Relaxed structures from a DFT study of an O vacancy near the interface of amorphous HfO2 on amorphous InGaZnO4

They can include metastable forms and reference structures, such as a clean host or a free molecule. Learned potentials proposed many of the starting structures, and made any amorphous part.

A reaction's end (Ga20HHf40In20O159Zn20, charge +1), relaxed in r2SCAN:
260
Lattice="11 0 0 0 11 0 0 0 26.3517" pbc="T T T"
O 7.931 1.014 0.049
O 6.034 8.365 0.046
O 4.341 5.731 0.432
O 5.258 0.042 0.468
Ga 0.839 4.378 0.675
O 3.385 8.284 0.655
O 10.221 5.385 0.818
In 9.553 2.253 0.878
Zn 5.186 2 1.028
O 0.272 7.841 1.074
Zn 6.871 7.424 1.547
O 7.653 9.767 1.519
O 7.08 5.36 1.769
O 8.785 7.365 1.757
In 4.769 9.555 1.81
In 9.743 9.748 1.827
O 0.831 10.189 1.849
O 0.668 2.835 1.898
In 1.849 1.014 1.951
O 1.768 5.361 2.003
Zn 7.274 0.586 2.057
O 3.629 2.164 2.236
Ga 8.912 5.456 2.236
In 3.596 6.606 2.188
O 6.586 2.377 2.381
Ga 0.658 6.808 2.528
O 9.295 0.843 2.615
O 9.174 3.631 2.704
O 5.336 7.748 2.773
Zn 2.907 3.786 2.901
O 3.24 10.474 2.899
Zn 6.114 4.141 2.982
O 2.008 7.794 3.211
O 5.849 10.848 3.383
O 4.444 4.898 3.479
O 10.346 6.002 3.579
Ga 1.692 9.603 3.553
Zn 4.271 0.97 3.738
In 0.06 3.848 3.757
Zn 8.101 2.426 3.882
O 10.185 9.27 3.878
O 1.199 0.622 4.086
O 7.684 6.046 4.49
In 10.176 0.376 4.602
O 1.927 4.037 4.575
In 9.114 7.628 4.605
In 5.754 7.223 4.758
Ga 6.822 10.401 4.841
O 6.725 3.335 5.005
O 3.659 6.837 4.994
O 7.275 8.67 4.987
O 8.148 0.722 5.21
O 10.197 2.644 5.199
O 3.717 1.783 5.396
O 2.043 9.449 5.438
In 3.611 4.821 5.552
Ga 7.272 4.863 5.867
In 2.006 0.641 6.087
Zn 5.395 2.21 6.097
Ga 2.99 8.041 6.157
O 5.959 0.125 6.32
O 5.654 5.648 6.301
O 9.932 7.543 6.52
O 10.942 10.76 6.494
O 4.757 8.503 6.715
Zn 0.397 8.833 6.814
Ga 10.632 3.078 6.939
Ga 7.721 1.005 7.084
O 0.079 4.787 7.44
O 8.342 4.915 7.369
O 1.824 7.47 7.443
Ga 4.869 10.174 7.475
O 0.987 1.937 7.613
O 3.278 4.506 7.573
Ga 9.766 6.11 7.614
O 6.459 2.285 7.697
Zn 5.555 6.988 7.727
O 3.126 10.741 7.705
O 9.181 2.193 7.76
O 8.449 10.612 8.046
Zn 1.745 5.633 8.106
In 10.38 0.427 8.45
O 7.196 7.29 8.688
O 0.579 9.579 8.843
In 7.79 3.493 8.921
O 5.747 10.445 9.04
Zn 2.018 2.284 9.169
O 4.501 6.455 9.246
Ga 4.199 4.545 9.261
O 10.25 6.703 9.343
In 7.551 9.216 9.256
Ga 2.37 10.014 9.264
Zn 5.489 1.409 9.452
O 3.925 2.686 9.553
O 6.092 4.492 10.002
O 3.647 8.925 10
O 2.395 5.407 10.102
Ga 10.883 8.366 10.075
O 2.147 0.481 10.299
O 7.166 1.979 10.28
O 10.064 0.96 10.425
Ga 3.147 7.157 10.53
O 9.025 3.988 10.568
In 6.319 6.612 10.55
O 9.26 9.067 10.605
Ga 9.624 5.712 10.785
O 1.325 2.764 10.951
O 1.392 7.937 11.052
O 6.485 8.795 11.093
Ga 4.91 9.851 11.121
O 5.055 0.679 11.321
In 8.279 0.649 11.374
Zn 0.629 0.621 11.559
In 3.381 1.845 11.585
Ga 1.704 4.42 11.625
O 8.169 6.444 11.621
Zn 6.736 3.338 11.706
O 0.003 5.227 11.895
O 4.538 6.758 11.863
O 3.49 3.929 12.132
In 9.861 3.217 12.41
In 8.565 8.458 12.55
O 0.281 9.971 12.572
O 4.226 9.418 12.802
O 7.915 2.171 12.899
Ga 4.447 5.248 12.878
Ga 1.059 8.348 12.946
O 6.168 4.532 13.137
O 8.064 10.509 13.05
O 10.771 1.561 13.209
O 2.649 1.028 13.349
O 10.386 7.5 13.324
O 2.019 6.729 13.411
Zn 5.524 8.272 13.51
O 1.178 3.924 13.583
Zn 7.752 5.785 13.68
O 7.215 7.622 13.849
O 9.384 4.588 13.955
Zn 10.278 10.717 13.979
Hf 0.216 5.74 14.078
Zn 3.27 10.335 14.164
Hf 1.411 2.135 14.46
Hf 7.423 0.976 14.642
O 4.244 5.538 14.708
O 1.844 8.882 14.748
O 5.643 2.264 15.081
Hf 2.982 7.17 15.252
O 4.72 8.232 15.346
Hf 5.651 4.248 15.384
O 8.974 10.89 15.415
O 0.667 0.313 15.55
O 7.335 5.201 15.647
O 1.61 5.71 15.75
O 8.429 2.355 15.753
O 6.093 10.847 15.751
O 2.863 2.62 15.862
O 0.087 2.778 15.943
O 10.152 6.037 15.854
O 3.354 10.738 16.08
Hf 9.168 4.272 16.154
Hf 4.506 1.28 16.54
Hf 10.005 1.147 16.613
Hf 5.849 9.062 16.795
Hf 1.341 9.757 16.75
O 7.527 8.071 16.964
O 2.392 7.876 17.138
O 10.786 8.304 17.111
O 5.385 4.291 17.325
Hf 0.533 6.43 17.339
Hf 1.748 3.327 17.484
O 10.856 4.351 17.62
O 8.291 4.638 17.944
O 5.075 7.426 17.921
O 10.502 10.613 17.891
O 5.857 1.467 18.053
Hf 6.748 6.142 18.136
Hf 9.055 8.766 18.197
O 3.466 2.297 18.292
O 9.324 1.984 18.354
O 2.118 5.185 18.42
O 2.336 10.275 18.398
O 5.141 9.919 18.582
O 7.987 10.415 18.613
O 1.016 1.93 18.654
Hf 3.563 8.525 19.023
Hf 5.238 3.217 19.121
O 10.561 6.232 19.228
O 8.087 7.201 19.229
Hf 9.785 3.804 19.26
Hf 9.744 0.471 19.709
O 5.833 5.314 19.682
O 1.68 7.845 19.714
Hf 6.346 0.285 19.753
Hf 2.496 0.828 19.76
O 9.972 8.907 20.088
O 6.858 2.489 20.177
Hf 1.407 5.857 20.191
O 4.53 1.211 20.402
O 0.456 4.11 20.511
O 0.561 0.078 20.598
O 8.656 4.793 20.567
O 4.3 7.628 20.679
O 4.237 3.78 20.773
O 2.917 9.867 20.787
O 9.759 2.279 20.855
Hf 9.263 6.709 20.919
O 8.165 0.199 20.963
Hf 0.768 9.094 21.147
O 2.207 2.075 21.447
Hf 4.714 5.694 21.529
O 6.039 9.945 21.525
O 0.188 6.929 21.712
Hf 7.58 3.521 21.761
O 2.604 5.787 21.776
O 7.92 7.868 21.865
Hf 0.397 2.672 21.975
Hf 4.154 2.314 22.295
O 6.548 5.189 22.269
Hf 4.283 9.21 22.264
Hf 7.957 9.792 22.406
O 10.268 9.601 22.739
O 4.004 0.224 22.866
O 6.206 2.423 22.895
O 8.963 5.763 22.902
O 1.99 8.387 22.863
O 5.134 7.372 23.088
O 4.171 4.279 23.165
O 0.512 4.243 23.287
O 8.76 3.052 23.366
Hf 1.381 6.213 23.363
Hf 7.199 6.74 23.55
O 0.469 1.266 23.569
H 1.852 8.875 23.705
O 8.52 0.251 23.957
O 7.352 8.792 24.138
O 3.311 2.166 24.275
Hf 10.351 10.697 24.449
Hf 9.618 4.622 24.507
O 4.039 9.273 24.475
O 6.136 0.332 24.573
Hf 7.328 2.034 24.634
O 2.917 6.232 24.622
O 10.942 6.368 24.806
Hf 4.16 0.247 24.888
O 5.812 5.779 24.88
Hf 4.068 4.332 25.136
Hf 1.41 2.052 25.209
O 8.313 6.2 25.298
Hf 4.49 7.389 25.332
O 10.843 3.361 25.71
O 5.592 3.022 25.75
O 8.271 3.559 25.794
Hf 7.218 10.03 25.819
O 9.382 9.334 25.877
O 2.313 3.766 26.039
O 10.883 0.847 26.097
O 2.546 0.666 26.232
Hf 9.786 7.29 26.201
Zn 6.81 4.814 26.289
In 1.579 9.245 26.261

A reaction's end (Ga20HHf40In20O159Zn20, charge +1), relaxed in r2SCAN:
260
Lattice="11 0 0 0 11 0 0 0 26.3517" pbc="T T T"
O 7.898 1.005 0.038
O 6.052 8.391 0.06
In 1.76 9.375 0.154
O 5.209 0.087 0.462
O 4.366 5.747 0.455
Ga 0.912 4.353 0.739
O 3.45 8.304 0.69
In 9.514 2.252 0.872
O 0.449 7.852 0.879
Zn 5.206 2.031 1.014
O 10.383 5.51 0.967
Zn 6.946 7.467 1.538
O 7.605 9.782 1.518
O 8.885 7.439 1.735
O 7.154 5.415 1.753
In 4.858 9.578 1.821
In 9.688 9.722 1.814
O 0.766 10.252 1.833
In 1.859 1.061 1.906
Zn 7.266 0.618 2.038
O 0.731 2.859 1.991
O 1.848 5.36 2.044
O 3.65 2.168 2.218
In 3.629 6.622 2.235
O 6.635 2.429 2.34
Ga 8.962 5.508 2.289
Ga 0.653 6.802 2.393
O 9.284 0.858 2.596
O 9.215 3.672 2.716
O 5.393 7.759 2.772
O 3.222 10.467 2.82
Zn 2.938 3.775 2.937
Zn 6.159 4.186 2.948
O 1.952 7.832 3.155
O 5.852 10.881 3.389
O 4.486 4.892 3.483
O 10.394 6.064 3.6
Ga 1.672 9.63 3.558
Zn 4.234 0.95 3.72
In 0.099 3.903 3.795
Zn 8.126 2.458 3.869
O 10.211 9.306 3.864
O 1.223 0.607 4.074
O 7.737 6.069 4.485
In 10.196 0.405 4.588
O 1.972 4.04 4.62
In 9.178 7.656 4.632
In 5.806 7.262 4.759
Ga 6.853 10.431 4.831
O 3.689 6.873 4.921
O 6.748 3.354 4.997
O 7.329 8.704 4.963
O 8.171 0.751 5.202
O 10.234 2.656 5.201
O 3.736 1.75 5.391
O 2.076 9.462 5.428
In 3.656 4.865 5.548
Ga 7.3 4.88 5.855
In 2.02 0.643 6.09
Zn 5.413 2.215 6.075
Ga 3.02 8.046 6.122
O 5.986 0.131 6.315
O 5.685 5.688 6.28
O 10.963 10.76 6.484
O 9.956 7.56 6.552
O 4.789 8.505 6.689
Zn 0.436 8.834 6.83
Ga 10.652 3.08 6.948
Ga 7.737 1.014 7.084
O 0.098 4.791 7.441
O 8.36 4.921 7.365
O 1.864 7.458 7.407
Ga 4.89 10.176 7.462
O 1.006 1.935 7.615
O 3.323 4.524 7.563
Ga 9.783 6.113 7.628
O 6.471 2.295 7.683
Zn 5.568 6.996 7.735
O 3.145 10.732 7.702
O 9.198 2.196 7.761
O 8.463 10.611 8.034
Zn 1.772 5.629 8.097
In 10.395 0.418 8.441
O 7.215 7.289 8.687
O 0.602 9.563 8.841
In 7.801 3.495 8.918
O 5.763 10.444 9.028
Zn 2.026 2.279 9.178
Ga 4.216 4.544 9.264
O 4.518 6.459 9.25
In 7.565 9.217 9.253
Ga 2.392 10.012 9.264
Zn 5.497 1.406 9.447
O 10.271 6.697 9.354
O 3.935 2.685 9.551
O 6.103 4.491 10.001
O 3.659 8.92 10.006
O 2.41 5.401 10.098
Ga 10.9 8.364 10.088
O 2.155 0.477 10.297
O 7.177 1.974 10.267
O 10.083 0.941 10.413
Ga 3.159 7.152 10.536
O 9.037 3.983 10.568
In 6.331 6.612 10.555
O 9.27 9.06 10.603
Ga 9.635 5.706 10.792
O 1.334 2.76 10.953
O 1.405 7.921 11.066
O 6.493 8.79 11.084
Ga 4.921 9.845 11.131
O 5.062 0.674 11.314
In 8.296 0.65 11.364
Zn 0.64 0.604 11.562
In 3.389 1.84 11.589
Ga 1.71 4.416 11.63
O 8.178 6.439 11.621
Zn 6.748 3.332 11.703
O 0.01 5.22 11.903
O 4.544 6.752 11.869
O 3.492 3.922 12.137
In 9.868 3.214 12.42
In 8.572 8.449 12.551
O 0.277 9.946 12.564
O 4.238 9.415 12.808
O 7.922 2.164 12.886
Ga 4.455 5.239 12.882
Ga 1.058 8.324 12.961
O 8.057 10.5 13.031
O 6.174 4.524 13.134
O 10.77 1.543 13.197
O 2.643 1.005 13.339
O 10.386 7.481 13.34
O 2.015 6.696 13.433
Zn 5.524 8.262 13.524
O 1.171 3.904 13.587
Zn 7.754 5.778 13.693
O 7.218 7.613 13.845
O 9.383 4.582 13.962
Zn 10.274 10.704 13.966
Hf 0.216 5.717 14.103
Zn 3.266 10.314 14.171
Hf 1.413 2.113 14.46
Hf 7.413 0.956 14.627
O 4.247 5.516 14.712
O 1.841 8.853 14.748
O 5.641 2.245 15.061
Hf 2.977 7.134 15.268
O 4.705 8.208 15.348
Hf 5.654 4.225 15.383
O 8.964 10.87 15.396
O 0.661 0.295 15.535
O 8.42 2.341 15.729
O 7.331 5.186 15.651
O 6.085 10.823 15.737
O 2.862 2.604 15.85
O 1.619 5.662 15.792
O 0.083 2.767 15.934
O 10.165 6.011 15.88
O 3.348 10.716 16.082
Hf 9.165 4.255 16.168
Hf 4.503 1.261 16.521
Hf 9.992 1.136 16.591
Hf 1.304 9.724 16.736
Hf 5.819 9.046 16.802
O 7.493 8.047 16.948
O 2.374 7.841 17.145
O 10.775 8.264 17.125
O 5.372 4.261 17.323
Hf 0.549 6.402 17.391
Hf 1.736 3.321 17.476
O 10.851 4.324 17.632
O 8.279 4.614 17.944
O 5.056 7.399 17.929
O 10.47 10.594 17.861
O 5.829 1.441 18.043
Hf 6.723 6.112 18.139
Hf 9.027 8.746 18.168
O 9.309 1.97 18.321
O 3.448 2.268 18.275
O 2.268 10.241 18.381
O 2.092 5.138 18.494
O 5.092 9.896 18.58
O 7.945 10.391 18.583
O 1.002 1.942 18.66
Hf 3.52 8.482 19.034
Hf 5.205 3.194 19.127
O 8.081 7.177 19.206
Hf 9.773 3.786 19.277
O 10.549 6.146 19.269
Hf 9.664 0.43 19.671
Hf 2.509 0.818 19.712
O 5.813 5.285 19.688
O 1.647 7.78 19.717
Hf 6.289 0.24 19.758
O 9.954 8.904 20.037
O 6.822 2.468 20.16
Hf 1.364 5.777 20.283
O 4.522 1.221 20.385
O 8.604 4.78 20.546
O 0.487 0.145 20.634
O 0.394 4.049 20.644
O 4.238 7.582 20.695
O 2.902 9.883 20.714
O 9.639 2.234 20.809
O 4.179 3.79 20.774
O 8.101 0.146 20.943
Hf 9.237 6.69 20.906
Hf 0.764 9.1 21.126
O 2.238 2.016 21.396
O 5.961 9.909 21.513
Hf 4.685 5.675 21.553
Hf 7.546 3.493 21.729
O 0.147 6.948 21.718
Hf 0.362 2.371 21.883
O 2.54 5.787 21.902
O 7.865 7.817 21.85
Hf 4.118 2.314 22.302
O 6.522 5.176 22.27
Hf 4.145 9.195 22.298
Hf 7.858 9.747 22.387
O 2.024 8.518 22.736
O 10.162 9.518 22.687
O 3.978 0.209 22.858
O 6.161 2.394 22.872
O 8.964 5.694 22.872
O 5.105 7.387 23.123
O 4.174 4.277 23.188
O 8.688 2.974 23.332
Hf 1.512 6.714 23.36
O 0.54 0.964 23.465
O 0.441 3.593 23.488
Hf 7.212 6.694 23.551
O 8.469 0.193 23.951
O 7.35 8.737 24.15
O 3.27 2.154 24.279
Hf 9.669 4.498 24.395
Hf 10.309 10.609 24.381
O 3.94 9.276 24.542
O 6.105 0.293 24.558
Hf 7.277 2.014 24.61
O 2.946 6.279 24.673
O 10.987 6.285 24.693
Hf 4.112 0.262 24.876
O 5.844 5.786 24.893
H 0.917 9.29 24.922
Hf 1.237 2.135 25.02
Hf 4.041 4.348 25.154
O 8.381 6.155 25.288
Hf 4.537 7.399 25.34
O 5.585 3.033 25.727
O 8.279 3.541 25.738
Hf 7.226 10.03 25.785
O 10.791 3.41 25.886
O 9.406 9.288 25.889
O 10.806 0.896 25.963
O 2.305 3.716 26.035
Hf 9.868 7.231 26.135
O 2.412 0.524 26.151
Zn 6.873 4.828 26.271

A reaction's end (Ga20HHf40In20O159Zn20, charge +1), relaxed in r2SCAN:
260
Lattice="11 0 0 0 11 0 0 0 26.3517" pbc="T T T"
O 6.006 8.366 0.16
O 5.336 0.041 0.406
O 4.377 5.726 0.452
Ga 0.879 4.406 0.669
O 3.383 8.264 0.685
O 10.263 5.417 0.826
In 9.557 2.303 0.879
Zn 5.225 2.002 1.011
O 0.229 7.887 1.139
Zn 6.85 7.346 1.598
O 7.689 9.796 1.58
O 7.107 5.323 1.768
O 8.767 7.363 1.754
In 4.8 9.556 1.797
In 1.867 1.025 1.935
O 0.717 2.864 1.897
In 9.781 9.725 1.851
O 0.857 10.206 1.882
O 1.788 5.386 2.011
Zn 7.329 0.602 2.099
O 3.669 2.163 2.215
Ga 8.944 5.475 2.235
In 3.615 6.602 2.212
O 6.658 2.388 2.314
O 9.329 0.876 2.616
Ga 0.672 6.824 2.553
O 9.212 3.651 2.697
O 5.336 7.752 2.816
Zn 2.928 3.78 2.887
O 3.276 10.488 2.877
Zn 6.138 4.115 2.987
O 2.028 7.802 3.234
O 5.865 10.868 3.38
O 4.469 4.875 3.487
O 10.359 6.012 3.598
Ga 1.74 9.617 3.551
Zn 4.28 0.979 3.738
In 0.088 3.857 3.756
Zn 8.177 2.439 3.904
O 10.177 9.275 3.905
O 1.231 0.644 4.096
O 7.685 6.045 4.5
In 10.205 0.37 4.604
O 1.951 4.022 4.567
In 9.111 7.629 4.621
In 5.756 7.218 4.791
Ga 6.835 10.398 4.835
O 6.758 3.321 4.988
O 3.663 6.807 5.009
O 7.275 8.668 5.007
O 8.17 0.708 5.213
O 10.189 2.657 5.189
O 3.739 1.806 5.394
O 2.084 9.465 5.433
In 3.629 4.788 5.559
Ga 7.285 4.851 5.868
In 2.03 0.65 6.092
Zn 5.425 2.198 6.092
Ga 2.992 8.03 6.149
O 5.967 0.117 6.317
O 5.663 5.62 6.316
O 9.932 7.543 6.532
O 10.965 10.756 6.497
O 4.762 8.487 6.718
Zn 0.4 8.831 6.819
Ga 10.634 3.078 6.936
Ga 7.737 0.989 7.085
O 0.086 4.786 7.434
O 8.353 4.902 7.372
O 1.822 7.471 7.435
Ga 4.88 10.161 7.473
O 0.996 1.942 7.604
O 3.279 4.503 7.581
Ga 9.77 6.105 7.618
O 6.476 2.272 7.696
Zn 5.558 6.971 7.736
O 3.142 10.745 7.71
O 9.193 2.183 7.76
O 8.464 10.597 8.045
Zn 1.75 5.635 8.106
In 10.391 0.422 8.452
O 7.202 7.281 8.691
O 0.583 9.571 8.844
In 7.798 3.48 8.926
O 5.758 10.435 9.038
Zn 2.017 2.287 9.167
Ga 4.203 4.536 9.266
O 4.507 6.446 9.256
O 10.255 6.696 9.347
In 7.56 9.207 9.259
Ga 2.374 10.01 9.261
Zn 5.497 1.403 9.453
O 3.929 2.677 9.549
O 6.097 4.48 10.002
O 3.651 8.916 9.987
O 2.392 5.412 10.105
Ga 10.887 8.361 10.079
O 2.138 0.475 10.296
O 7.176 1.964 10.288
O 10.069 0.949 10.425
Ga 3.15 7.155 10.537
O 9.028 3.983 10.571
In 6.325 6.602 10.554
O 9.263 9.059 10.611
Ga 9.623 5.708 10.788
O 1.324 2.765 10.944
O 1.396 7.941 11.06
O 6.488 8.792 11.095
Ga 4.913 9.848 11.108
O 5.051 0.675 11.314
In 8.293 0.643 11.393
Zn 0.627 0.598 11.566
In 3.374 1.838 11.579
Ga 1.702 4.418 11.626
O 8.17 6.44 11.625
Zn 6.74 3.323 11.711
O 0 5.223 11.897
O 4.543 6.755 11.871
O 3.491 3.922 12.121
In 9.867 3.217 12.413
In 8.573 8.455 12.561
O 0.261 9.962 12.589
O 4.215 9.409 12.78
O 7.92 2.167 12.913
Ga 4.45 5.233 12.874
Ga 1.052 8.342 12.952
O 6.171 4.526 13.132
O 8.096 10.507 13.075
O 10.763 1.549 13.202
O 2.633 1.012 13.335
O 10.383 7.487 13.328
O 2.012 6.712 13.409
Zn 5.511 8.249 13.476
O 1.173 3.912 13.574
Zn 7.75 5.785 13.68
O 7.209 7.623 13.849
O 9.383 4.583 13.961
Zn 10.264 10.718 14.003
Hf 0.214 5.73 14.085
Zn 3.266 10.32 14.144
Hf 1.397 2.12 14.452
Hf 7.439 0.984 14.668
O 4.237 5.519 14.702
O 1.84 8.87 14.737
O 5.646 2.262 15.081
Hf 2.977 7.148 15.242
O 4.717 8.212 15.319
Hf 5.652 4.245 15.384
O 8.983 10.912 15.46
O 0.659 0.312 15.572
O 7.331 5.205 15.639
O 6.093 10.839 15.736
O 8.428 2.364 15.795
O 2.859 2.619 15.835
O 1.603 5.69 15.759
O 0.083 2.789 15.927
O 10.151 6.045 15.858
O 3.349 10.727 16.055
Hf 9.161 4.284 16.155
Hf 4.478 1.28 16.515
Hf 10.019 1.163 16.678
Hf 1.335 9.742 16.735
Hf 5.85 9.051 16.753
O 7.538 8.084 16.97
O 2.401 7.868 17.112
O 10.787 8.307 17.126
O 5.375 4.294 17.321
Hf 1.725 3.335 17.448
Hf 0.527 6.429 17.359
O 10.819 4.342 17.622
O 8.266 4.662 17.949
O 5.072 7.41 17.898
O 10.439 10.599 17.94
O 5.813 1.452 18.035
Hf 6.744 6.149 18.155
Hf 9.055 8.787 18.215
O 3.436 2.319 18.273
O 9.301 1.983 18.412
O 2.089 5.177 18.414
O 2.321 10.258 18.376
O 0.998 1.868 18.533
O 5.122 9.9 18.534
O 7.955 10.417 18.648
Hf 3.572 8.485 18.988
Hf 5.207 3.211 19.1
O 10.519 6.215 19.234
Hf 9.732 3.838 19.276
O 8.038 7.24 19.266
O 1.689 7.778 19.627
Hf 6.262 0.255 19.72
Hf 2.425 0.838 19.725
O 5.824 5.302 19.687
Hf 9.647 0.452 19.778
O 6.833 2.476 20.139
O 9.983 8.888 20.124
Hf 1.361 5.807 20.2
O 4.471 1.219 20.373
O 0.454 4.029 20.437
O 0.5 0.084 20.593
O 8.656 4.847 20.617
O 4.248 7.588 20.669
O 2.853 9.866 20.727
O 4.229 3.772 20.765
O 9.66 2.286 20.911
O 8.047 0.111 21.028
Hf 9.222 6.836 20.952
Hf 0.884 9.051 21.06
O 2.167 2.073 21.441
Hf 4.704 5.68 21.523
O 5.767 9.97 21.46
Hf 7.547 3.521 21.713
O 0.182 6.951 21.67
O 2.578 5.692 21.768
O 7.909 8.069 21.945
Hf 0.349 2.683 21.988
Hf 4.117 2.303 22.262
O 6.555 5.213 22.265
Hf 4.016 9.114 22.334
Hf 7.414 9.944 22.549
O 2.104 8.277 22.709
O 3.893 0.186 22.879
O 6.197 2.364 22.856
O 8.974 5.905 22.909
O 10.897 9.544 23.032
O 5.122 7.399 23.102
O 0.444 4.293 23.221
O 4.211 4.268 23.154
Hf 1.458 6.373 23.329
O 8.71 3.132 23.353
H 0.65 9.085 23.466
O 0.446 1.35 23.629
Hf 7.211 6.761 23.56
O 8.623 0.285 23.783
O 3.338 2.186 24.265
O 7.338 8.735 24.283
O 6.228 0.171 24.395
Hf 9.673 4.654 24.459
Hf 7.358 2.022 24.588
O 2.97 6.213 24.624
O 4.014 9.272 24.551
Hf 10.335 10.803 24.593
O 10.984 6.413 24.79
Hf 4.2 0.245 24.859
O 5.842 5.778 24.893
Hf 4.119 4.33 25.12
Hf 1.474 2.091 25.22
O 8.344 6.177 25.318
Hf 4.501 7.379 25.37
O 5.636 2.952 25.683
O 10.899 3.416 25.691
O 8.327 3.522 25.791
O 9.382 9.361 25.906
Hf 7.211 9.99 25.904
O 2.375 3.783 26.059
O 2.599 0.67 26.214
O 10.93 0.911 26.175
Hf 9.817 7.298 26.192
In 1.606 9.234 26.248
O 8 0.961 26.295
Zn 6.899 4.815 26.266
